Relaxed structures from a DFT study of these cases:
- pseudomorphic Mo on Pd(100)
- Mo (Im-3m)

They can include metastable forms and reference structures, such as a clean host or a free molecule. Learned potentials proposed many of the starting structures, and made any amorphous part.

Whole layers (MoPd9, net moment 2.9 μB), relaxed in r2SCAN+rVV10 with the first 2 atoms held:
10
Lattice="2.7509 0 0 0 2.7509 0 0 0 37.6" pbc="T T F"
Pd 0 0 2
Pd 1.375 1.375 3.945
Pd 0 0 5.885
Pd 1.375 1.375 7.84
Pd 0 0 9.792
Pd 1.375 1.375 11.738
Pd 0 0 13.68
Pd 1.375 1.375 15.644
Pd 0 0 17.652
Mo 1.375 1.375 19.527

Whole layers (MoPd9), relaxed in PBEsol with the first 2 atoms held:
10
Lattice="2.7403 0 0 0 2.7403 0 0 0 37.4549" pbc="T T F"
Pd 0 0 1.992
Pd 1.37 1.37 3.93
Pd 0 0 5.862
Pd 1.37 1.37 7.798
Pd 0 0 9.732
Pd 1.37 1.37 11.668
Pd 0 0 13.606
Pd 1.37 1.37 15.559
Pd 0 0 17.558
Mo 1.37 1.37 19.421

Whole layers (MoPd9), relaxed in rev-vdW-DF2 with the first 2 atoms held:
10
Lattice="2.769 0 0 0 2.769 0 0 0 37.8474" pbc="T T F"
Pd 0 0 2.013
Pd 1.385 1.385 3.971
Pd 0 0 5.923
Pd 1.385 1.385 7.88
Pd 0 0 9.834
Pd 1.385 1.385 11.791
Pd 0 0 13.749
Pd 1.385 1.385 15.724
Pd 0 0 17.742
Mo 1.385 1.385 19.615

Whole layers (MoPd9, net moment 1.8 μB), relaxed in RPBE with the first 2 atoms held:
10
Lattice="2.8144 0 0 0 2.8144 0 0 0 38.4671" pbc="T T F"
Pd 0 0 2.046
Pd 1.407 1.407 4.036
Pd 0 0 6.019
Pd 1.407 1.407 8.011
Pd 0 0 10.001
Pd 1.407 1.407 11.991
Pd 0 0 13.981
Pd 1.407 1.407 15.988
Pd 0 0 18.049
Mo 1.407 1.407 19.918

Whole layers (Mo2Pd9, net moment 2.9 μB), relaxed in r2SCAN+rVV10 with the first 2 atoms held:
11
Lattice="2.7509 0 0 0 2.7509 0 0 0 37.6" pbc="T T F"
Pd 0 0 2
Pd 1.375 1.375 3.945
Pd 0 0 5.885
Pd 1.375 1.375 7.839
Pd 2.75 2.75 9.792
Pd 1.374 1.374 11.738
Pd 2.749 2.749 13.684
Pd 1.373 1.373 15.651
Pd 2.748 2.748 17.666
Mo 1.372 1.372 19.548
Mo 2.748 2.748 21.674

Whole layers (Mo2Pd9, net moment 2.9 μB), relaxed in r2SCAN+rVV10 with the first 2 atoms held:
11
Lattice="2.7509 0 0 0 2.7509 0 0 0 37.6" pbc="T T F"
Pd 0 0 2
Pd 1.375 1.375 3.945
Pd 0.001 2.75 5.885
Pd 1.377 1.375 7.839
Pd 0.002 2.75 9.791
Pd 1.379 1.374 11.737
Pd 0.004 2.75 13.682
Pd 1.38 1.374 15.645
Pd 2.75 2.742 17.668
Mo 1.329 1.321 19.564
Mo 0.429 0.42 21.663

Whole layers (Mo2Pd9), relaxed in PBEsol with the first 2 atoms held:
11
Lattice="2.7403 0 0 0 2.7403 0 0 0 37.4549" pbc="T T F"
Pd 0 0 1.992
Pd 1.37 1.37 3.93
Pd 0 0 5.862
Pd 1.37 1.37 7.798
Pd 0.001 0 9.733
Pd 1.371 1.371 11.669
Pd 0.001 0 13.61
Pd 1.37 1.369 15.563
Pd 2.734 2.734 17.577
Mo 1.318 1.317 19.463
Mo 0.396 0.395 21.55

Whole layers (Mo2Pd9), relaxed in rev-vdW-DF2 with the first 2 atoms held:
11
Lattice="2.769 0 0 0 2.769 0 0 0 37.8474" pbc="T T F"
Pd 0 0 2.013
Pd 1.385 1.385 3.971
Pd 0 0 5.924
Pd 1.384 1.385 7.881
Pd 2.769 0.001 9.836
Pd 1.384 1.387 11.793
Pd 2.768 0.002 13.755
Pd 1.383 1.386 15.73
Pd 2.761 2.764 17.765
Mo 1.327 1.33 19.66
Mo 0.428 0.43 21.754

Whole layers (Mo2Pd9, net moment 1.8 μB), relaxed in RPBE with the first 2 atoms held:
11
Lattice="2.8144 0 0 0 2.8144 0 0 0 38.4671" pbc="T T F"
Pd 0 0 2.046
Pd 1.407 1.407 4.036
Pd 2.813 2.813 6.019
Pd 1.405 1.405 8.011
Pd 2.811 2.812 10.003
Pd 1.404 1.405 11.992
Pd 2.81 2.811 13.985
Pd 1.403 1.404 15.993
Pd 2.804 2.806 18.067
Mo 1.342 1.344 19.971
Mo 0.443 0.445 22.047

Whole layers (Mo3Pd9, net moment 2.9 μB), relaxed in r2SCAN+rVV10 with the first 2 atoms held:
12
Lattice="2.7509 0 0 0 2.7509 0 0 0 37.6" pbc="T T F"
Pd 0 0 2
Pd 1.375 1.375 3.945
Pd 0 0 5.886
Pd 1.375 1.375 7.841
Pd 0 0 9.795
Pd 1.375 1.375 11.741
Pd 2.75 2.75 13.686
Pd 1.375 1.375 15.655
Pd 2.75 2.75 17.673
Mo 1.375 1.375 19.576
Mo 2.75 2.75 21.712
Mo 1.375 1.375 23.817

Whole layers (Mo3Pd9, net moment 2.9 μB), relaxed in r2SCAN+rVV10 with the first 2 atoms held:
12
Lattice="2.7509 0 0 0 2.7509 0 0 0 37.6" pbc="T T F"
Pd 0 0 2
Pd 1.375 1.375 3.945
Pd 0.002 0.001 5.885
Pd 1.379 1.377 7.84
Pd 0.005 0.002 9.793
Pd 1.381 1.378 11.739
Pd 0.007 0.003 13.684
Pd 1.383 1.378 15.651
Pd 0.012 0.006 17.672
Mo 1.386 1.38 19.563
Mo 0.113 0.107 21.749
Mo 1.92 1.914 23.855

Whole layers (Mo3Pd9), relaxed in PBEsol with the first 2 atoms held:
12
Lattice="2.7403 0 0 0 2.7403 0 0 0 37.4549" pbc="T T F"
Pd 0 0 1.992
Pd 1.37 1.37 3.93
Pd 0 0 5.862
Pd 1.37 1.37 7.798
Pd 0 2.74 9.734
Pd 1.37 1.37 11.669
Pd 0 2.74 13.609
Pd 1.37 1.37 15.567
Pd 0.005 0.004 17.579
Mo 1.372 1.371 19.462
Mo 0.09 0.089 21.624
Mo 1.875 1.874 23.712

Whole layers (Mo3Pd9), relaxed in rev-vdW-DF2 with the first 2 atoms held:
12
Lattice="2.769 0 0 0 2.769 0 0 0 37.8474" pbc="T T F"
Pd 0 0 2.013
Pd 1.385 1.385 3.971
Pd 0 0 5.923
Pd 1.385 1.385 7.88
Pd 0.001 0 9.836
Pd 1.385 1.385 11.792
Pd 0.001 0.001 13.753
Pd 1.386 1.386 15.732
Pd 0.006 0.005 17.764
Mo 1.387 1.387 19.655
Mo 0.096 0.096 21.822
Mo 1.92 1.92 23.912

Whole layers (Mo3Pd9, net moment 1.8 μB), relaxed in RPBE with the first 2 atoms held:
12
Lattice="2.8144 0 0 0 2.8144 0 0 0 38.4671" pbc="T T F"
Pd 0 0 2.046
Pd 1.407 1.407 4.036
Pd 0 0 6.019
Pd 1.408 1.408 8.012
Pd 0.001 0.001 10.004
Pd 1.409 1.409 11.993
Pd 0.002 0.002 13.986
Pd 1.41 1.41 15.998
Pd 0.007 0.007 18.071
Mo 1.41 1.41 19.967
Mo 0.118 0.117 22.132
Mo 1.974 1.968 24.194

Whole layers (MoPd9, net moment 2.5 μB), relaxed in r2SCAN+rVV10 with the first 2 atoms held:
10
Lattice="2.7509 0 0 0 2.7509 0 0 0 37.6" pbc="T T F"
Pd 0 0 2
Pd 1.375 1.375 3.945
Pd 0 0 5.888
Pd 1.375 1.375 7.841
Pd 0 0 9.789
Pd 1.375 1.375 11.735
Pd 0 0 13.694
Pd 1.375 1.375 15.711
Mo 0 0 17.613
Pd 1.375 1.375 19.489

Whole layers (MoPd9), relaxed in PBEsol with the first 2 atoms held:
10
Lattice="2.7403 0 0 0 2.7403 0 0 0 37.4549" pbc="T T F"
Pd 0 0 1.992
Pd 1.37 1.37 3.93
Pd 0 0 5.862
Pd 1.37 1.37 7.797
Pd 0 0 9.731
Pd 1.37 1.37 11.672
Pd 0 0 13.623
Pd 1.37 1.37 15.633
Mo 0 0 17.526
Pd 1.37 1.37 19.389

Whole layers (MoPd9), relaxed in rev-vdW-DF2 with the first 2 atoms held:
10
Lattice="2.769 0 0 0 2.769 0 0 0 37.8474" pbc="T T F"
Pd 0 0 2.013
Pd 1.385 1.385 3.971
Pd 0 0 5.923
Pd 1.385 1.385 7.877
Pd 0 0 9.831
Pd 1.385 1.385 11.792
Pd 0 0 13.764
Pd 1.385 1.385 15.793
Mo 0 0 17.693
Pd 1.385 1.385 19.569

Whole layers (MoPd9, net moment 1.4 μB), relaxed in RPBE with the first 2 atoms held:
10
Lattice="2.8144 0 0 0 2.8144 0 0 0 38.4671" pbc="T T F"
Pd 0 0 2.046
Pd 1.407 1.407 4.036
Pd 0 0 6.02
Pd 1.407 1.407 8.011
Pd 0 0 10.001
Pd 1.407 1.407 11.995
Pd 0 0 13.999
Pd 1.407 1.407 16.068
Mo 0 0 17.97
Pd 1.407 1.407 19.855
